Relaxed point defects in Zn5P2Se2 (P-4m2)

Each is one defect in a periodic cell, named by the atoms that it adds and removes. Nearby atoms may have rearranged, and its site needn't be the most stable one. Unless it was free, the lattice is the bulk crystal's, which may come from another functional.

One Zn vacancy (P16Se16Zn39), relaxed in r2SCAN+rVV10:
71
Lattice="7.9175 7.9175 0 0 15.835 0 15.835 15.835 11.3854" pbc="T T T"
Zn 0.07 0.071 0.004
Zn 0.07 3.888 0.004
Zn 3.889 3.888 0.004
Zn 1.979 5.921 0.003
Zn 5.938 5.938 0.003
Zn 3.957 7.919 0.004
Zn 1.979 9.897 0.005
Zn 5.953 9.897 0.005
Zn 3.957 11.874 0.004
Zn 1.979 13.872 0.003
Zn 5.938 13.856 0.003
Zn 7.919 15.837 0.004
Zn 3.889 15.906 0.004
Zn 5.923 17.814 0.005
Zn 7.919 19.792 0.004
P 3.966 5.933 1.441
P 3.959 9.897 1.444
P 7.908 9.897 1.414
P 3.966 13.861 1.441
P 7.911 13.85 1.441
P 3.968 17.814 1.414
P 7.917 17.814 1.444
P 7.911 21.778 1.441
Zn 9.897 9.897 2.71
Zn 6.032 9.897 2.839
Zn 5.844 17.814 2.839
Zn 5.938 5.938 2.89
Zn 9.897 13.839 2.874
Zn 5.938 13.856 2.89
Zn 9.897 17.814 2.864
Zn 9.897 21.79 2.874
Se 9.897 11.838 4.244
Se 9.897 23.791 4.244
Se 9.897 15.834 4.271
Se 13.856 15.846 4.284
Se 9.897 19.795 4.271
Se 13.856 19.782 4.284
Se 13.855 23.764 4.284
Se 13.855 27.7 4.284
Zn 7.931 7.931 5.696
Zn 7.931 11.862 5.696
Zn 11.863 11.862 5.696
Zn 11.878 15.832 5.697
Zn 11.878 19.796 5.697
Zn 15.833 23.75 5.697
Zn 11.863 23.766 5.696
Zn 15.833 27.714 5.697
Se 11.864 13.854 7.111
Se 11.877 17.814 7.122
Se 15.873 17.814 7.148
Se 11.864 21.775 7.111
Se 15.847 21.771 7.111
Se 11.838 25.732 7.148
Se 15.834 25.732 7.122
Se 15.847 29.692 7.111
Zn 13.856 13.856 8.503
Zn 13.872 17.814 8.518
Zn 13.856 21.773 8.503
Zn 13.839 25.732 8.518
Zn 17.814 25.732 8.531
Zn 17.814 21.677 8.557
Zn 17.814 29.786 8.557
Zn 17.814 17.814 8.683
P 13.861 15.829 9.951
P 13.861 19.8 9.951
P 17.814 19.801 9.98
P 13.85 23.746 9.951
P 17.814 23.752 9.95
P 13.85 27.718 9.951
P 17.814 27.712 9.95
P 17.814 31.663 9.98
